Relaxed structures: Fm-3m RbCl(110) on R-3m SrCN2(01-12)

3 cells of RbCl(110) on 4 of SrCN2(01-12), with [1-1-2] along [2-1-10]; the film is strained by −1.5% and −2.5% in the plane and +1.8% along its normal. The learned potential PET-MAD placed the film on the substrate, for up to three pairs of terminations. DFT then relaxed up to 6 Å on each side of the interface, with the rest of the substrate held and the rest of the film rigid, and the same atoms of each slab alone.

The interface (24 C, 24 Cl, 48 N, 24 Rb and 24 Sr atoms), relaxed in r2SCAN+rVV10:
144
Lattice="7.9044 0 0 0 11.066 0 0 0 50.4" pbc="T T F"
N 0.002 2.302 7.683
N 3.954 2.302 7.683
N 0.002 7.835 7.683
N 3.954 7.835 7.683
C 0.003 1.136 8.036
C 3.955 1.136 8.036
C 0.003 6.669 8.036
C 3.955 6.669 8.036
Sr 1.979 3.843 8.08
Sr 5.931 3.843 8.08
Sr 1.979 9.376 8.08
Sr 5.931 9.376 8.08
N 0.003 5.491 8.419
N 3.956 5.491 8.419
N 0.003 11.024 8.419
N 3.956 11.024 8.419
N 1.975 3.756 10.643
N 5.927 3.756 10.643
N 1.975 9.289 10.643
N 5.927 9.289 10.643
C 1.975 2.625 11.118
C 5.927 2.625 11.118
Sr 0.001 5.396 11.08
Sr 3.953 5.396 11.08
C 1.975 8.158 11.118
C 5.927 8.158 11.118
Sr 0.001 10.929 11.08
Sr 3.953 10.929 11.08
N 1.976 1.496 11.599
N 5.928 1.496 11.599
N 1.976 7.029 11.599
N 5.928 7.029 11.599
N 0 5.188 13.712
N 3.952 5.188 13.712
N 0 10.721 13.712
N 3.952 10.721 13.712
Sr 1.976 1.298 14.22
Sr 5.928 1.298 14.22
C 0 4.065 14.22
C 3.952 4.065 14.22
Sr 1.976 6.831 14.22
Sr 5.928 6.831 14.22
C 0 9.598 14.22
C 3.952 9.598 14.22
N 0 2.942 14.729
N 3.952 2.942 14.729
N 0 8.475 14.729
N 3.952 8.475 14.729
N 1.976 1.066 16.83
N 5.928 1.066 16.83
N 1.976 6.599 16.83
N 5.928 6.599 16.83
Sr 0 2.71 17.339
Sr 3.952 2.71 17.339
C 1.976 5.476 17.339
C 5.928 5.476 17.339
Sr 0 8.243 17.339
Sr 3.952 8.243 17.339
C 1.976 11.009 17.339
C 5.928 11.009 17.339
N 1.976 4.354 17.847
N 5.928 4.354 17.847
N 1.976 9.887 17.847
N 5.928 9.887 17.847
N 4.041 2.548 19.943
N 7.81 2.469 19.933
N 3.864 7.96 19.919
N 0.081 8.083 19.933
C 4.06 1.382 20.321
C 0.111 6.918 20.322
C 7.803 1.324 20.379
Sr 5.952 4.246 20.443
C 3.843 6.844 20.434
Sr 2.006 9.744 20.413
Sr 1.952 3.993 20.526
Sr 5.901 9.519 20.482
N 4.062 0.231 20.744
N 7.814 0.185 20.839
N 0.126 5.771 20.757
N 3.833 5.729 20.958
N 5.768 7.873 22.8
N 1.899 2.333 22.891
N 2.135 9.916 23.047
N 6.162 4.57 23.107
Sr 3.921 0.806 23.239
C 1.825 3.484 23.321
Sr 7.887 6.461 23.277
C 5.781 9.003 23.286
Sr 0.103 0.481 23.38
C 6.126 3.368 23.362
Sr 4.061 5.976 23.526
N 6.079 2.167 23.605
N 1.77 4.669 23.638
C 2.189 8.816 23.602
N 5.795 10.165 23.697
N 2.241 7.722 24.155
Cl 1.569 0.491 26.076
Cl 6.763 7.348 26.069
Rb 4.162 9.351 26.112
Cl 4.232 4.228 26.216
Rb 6.798 2.427 26.394
Rb 1.611 5.856 26.429
Rb 0.223 9.539 28.374
Cl 5.493 0.306 28.456
Rb 2.907 2.211 28.501
Rb 5.515 5.901 28.628
Cl 2.895 7.775 28.632
Cl 0.272 4.058 28.702
Cl 1.571 0.365 30.929
Rb 6.84 2.21 30.929
Cl 4.206 4.054 30.929
Rb 1.571 5.898 30.929
Cl 6.84 7.743 30.929
Rb 4.206 9.587 30.929
Cl 5.523 0.365 33.287
Rb 2.888 2.21 33.287
Cl 0.253 4.054 33.287
Rb 5.523 5.898 33.287
Cl 2.888 7.743 33.287
Rb 0.253 9.587 33.287
Cl 1.571 0.365 35.646
Rb 6.84 2.21 35.646
Cl 4.206 4.054 35.646
Rb 1.571 5.898 35.646
Cl 6.84 7.743 35.646
Rb 4.206 9.587 35.646
Cl 5.523 0.365 38.004
Rb 2.888 2.21 38.004
Cl 0.253 4.054 38.004
Rb 5.523 5.898 38.004
Cl 2.888 7.743 38.004
Rb 0.253 9.587 38.004
Cl 1.572 0.363 40.412
Rb 6.847 2.212 40.385
Cl 4.207 4.052 40.412
Rb 1.577 5.901 40.385
Cl 6.842 7.74 40.412
Rb 4.212 9.589 40.385
Cl 5.527 0.368 42.662
Rb 2.887 2.208 42.657
Cl 0.257 4.057 42.662
Rb 5.522 5.896 42.657
Cl 2.892 7.745 42.662
Rb 0.252 9.585 42.657

The strained slab of Fm-3m RbCl(110) alone (24 Cl and 24 Rb atoms), relaxed in r2SCAN+rVV10:
48
Lattice="7.9044 0 0 0 11.066 0 0 0 30.24" pbc="T T F"
Cl 1.567 0.387 6.923
Cl 4.209 4.07 6.928
Rb 1.56 5.899 6.948
Cl 6.839 7.762 6.913
Rb 4.193 9.597 6.946
Rb 6.84 2.228 6.953
Cl 5.517 0.372 9.196
Rb 2.891 2.228 9.204
Cl 0.246 4.07 9.206
Rb 5.527 5.926 9.2
Cl 2.881 7.756 9.188
Rb 0.252 9.599 9.192
Cl 1.569 0.382 11.594
Rb 6.839 2.227 11.594
Cl 4.204 4.071 11.594
Rb 1.569 5.915 11.594
Cl 6.839 7.76 11.594
Rb 4.204 9.604 11.594
Cl 5.521 0.382 13.952
Rb 2.887 2.227 13.952
Cl 0.252 4.071 13.952
Rb 5.521 5.915 13.952
Cl 2.887 7.76 13.952
Rb 0.252 9.604 13.952
Cl 1.569 0.382 16.31
Rb 6.839 2.227 16.31
Cl 4.204 4.071 16.31
Rb 1.569 5.915 16.31
Cl 6.839 7.76 16.31
Rb 4.204 9.604 16.31
Cl 5.521 0.382 18.669
Rb 2.887 2.227 18.669
Cl 0.252 4.071 18.669
Rb 5.521 5.915 18.669
Cl 2.887 7.76 18.669
Rb 0.252 9.604 18.669
Rb 6.845 2.229 21.049
Rb 1.575 5.918 21.049
Rb 4.21 9.606 21.049
Cl 1.571 0.38 21.077
Cl 4.206 4.068 21.077
Cl 6.841 7.757 21.077
Cl 5.525 0.385 23.327
Rb 2.886 2.224 23.322
Cl 0.256 4.073 23.327
Rb 5.52 5.913 23.322
Cl 2.89 7.762 23.327
Rb 0.251 9.602 23.322
